Relaxed structures: LaOAt

One point defect at a time was put into a sheet of LaOAt: O vacancy; La vacancy; At vacancy. The perfect cell has 24 atoms. Its lattice was held, and the atoms relaxed.

A sheet of LaOAt, relaxed in r2SCAN (VASP):
24
Lattice="8.3798 0 0 0 8.3798 0 0 0 19.3292" pbc="T T F"
At 2.095 0 6.469
At 6.285 0 6.469
At 2.095 4.19 6.469
At 6.285 4.19 6.469
La 0 2.095 8.495
La 4.19 2.095 8.495
La 0 6.285 8.495
La 4.19 6.285 8.495
O 0 0 9.665
O 4.19 0 9.665
O 2.095 2.095 9.665
O 6.285 2.095 9.665
O 0 4.19 9.665
O 4.19 4.19 9.665
O 2.095 6.285 9.665
O 6.285 6.285 9.665
La 2.095 0 10.834
La 6.285 0 10.834
La 2.095 4.19 10.834
La 6.285 4.19 10.834
At 0 2.095 12.86
At 4.19 2.095 12.86
At 0 6.285 12.86
At 4.19 6.285 12.86

A sheet of LaOAt, relaxed in PBEsol (VASP):
24
Lattice="8.2751 0 0 0 8.2751 0 0 0 19.3292" pbc="T T F"
At 2.069 0 6.51
At 6.206 0 6.51
At 2.069 4.138 6.51
At 6.206 4.138 6.51
La 0 2.069 8.496
La 4.138 2.069 8.496
La 0 6.206 8.496
La 4.138 6.206 8.496
O 0 0 9.665
O 4.138 0 9.665
O 2.069 2.069 9.665
O 6.206 2.069 9.665
O 0 4.138 9.665
O 4.138 4.138 9.665
O 2.069 6.206 9.665
O 6.206 6.206 9.665
La 2.069 0 10.833
La 6.206 0 10.833
La 2.069 4.138 10.833
La 6.206 4.138 10.833
At 0 2.069 12.819
At 4.138 2.069 12.819
At 0 6.206 12.819
At 4.138 6.206 12.819

A neutral O vacancy in a sheet of LaOAt, 24-atom cell, relaxed in r2SCAN (VASP):
23
Lattice="8.3798 0 0 0 8.3798 0 0 0 19.3292" pbc="T T F"
At 2.073 0 6.514
At 6.307 0 6.514
At 2.113 4.19 6.458
At 6.267 4.19 6.458
La 0 2.144 8.46
La 4.19 2.094 8.498
La 0 6.236 8.46
La 4.19 6.286 8.498
O 4.19 0 9.658
O 2.083 2.083 9.665
O 6.297 2.083 9.665
O 0 4.19 9.671
O 4.19 4.19 9.665
O 2.083 6.297 9.665
O 6.297 6.297 9.665
La 2.094 4.19 10.832
La 6.286 4.19 10.832
La 2.144 0 10.869
La 6.236 0 10.869
At 0 2.073 12.815
At 0 6.307 12.815
At 4.19 2.113 12.871
At 4.19 6.267 12.871

A neutral O vacancy in a sheet of LaOAt, 24-atom cell, relaxed in PBEsol (VASP):
23
Lattice="8.2751 0 0 0 8.2751 0 0 0 19.3292" pbc="T T F"
At 2.089 4.138 6.498
At 6.187 4.138 6.498
At 2.041 0 6.561
At 6.235 0 6.561
La 0 2.124 8.458
La 4.138 2.068 8.498
La 0 6.151 8.458
La 4.138 6.207 8.498
O 4.138 0 9.652
O 2.052 2.052 9.665
O 6.223 2.052 9.665
O 0 4.138 9.677
O 4.138 4.138 9.665
O 2.052 6.223 9.665
O 6.223 6.223 9.665
La 2.068 4.138 10.831
La 6.207 4.138 10.831
La 2.124 0 10.871
La 6.151 0 10.871
At 0 2.041 12.768
At 4.138 2.089 12.831
At 0 6.235 12.768
At 4.138 6.187 12.831

A neutral At vacancy in a sheet of LaOAt, 24-atom cell, spin-polarized, relaxed in r2SCAN (VASP):
23
Lattice="8.3798 0 0 0 8.3798 0 0 0 19.3292" pbc="T T F"
At 2.093 0.002 6.477
At 6.287 0.002 6.477
At 2.093 4.188 6.477
At 6.287 4.188 6.477
La 0 2.095 8.531
La 4.19 2.095 8.484
La 0 6.285 8.484
La 4.19 6.285 8.486
O 2.114 2.095 9.662
O 6.266 2.095 9.662
O 0 4.209 9.662
O 4.19 4.194 9.661
O 2.099 6.285 9.661
O 6.281 6.285 9.661
O 0 8.36 9.662
O 4.19 8.375 9.661
La 2.095 0 10.823
La 6.284 0 10.823
La 2.095 4.19 10.823
La 6.284 4.19 10.823
At 4.19 2.095 12.884
At 0 6.285 12.884
At 4.19 6.285 12.853

A neutral At vacancy in a sheet of LaOAt, 24-atom cell, spin-polarized, relaxed in PBEsol (VASP):
23
Lattice="8.2751 0 0 0 8.2751 0 0 0 19.3292" pbc="T T F"
At 2.066 0.003 6.506
At 6.209 0.003 6.506
At 2.066 4.135 6.506
At 6.209 4.135 6.506
La 0 2.069 8.526
La 4.138 2.069 8.483
La 0 6.206 8.483
La 4.138 6.206 8.481
O 2.085 2.069 9.667
O 6.19 2.069 9.667
O 4.138 4.141 9.662
O 0 4.154 9.667
O 2.073 6.206 9.662
O 6.203 6.206 9.662
O 0 8.259 9.667
O 4.138 8.271 9.662
La 2.072 4.141 10.822
La 6.203 4.141 10.822
La 2.072 8.272 10.822
La 6.203 8.272 10.822
At 4.138 2.069 12.84
At 0 6.206 12.84
At 4.138 6.206 12.821
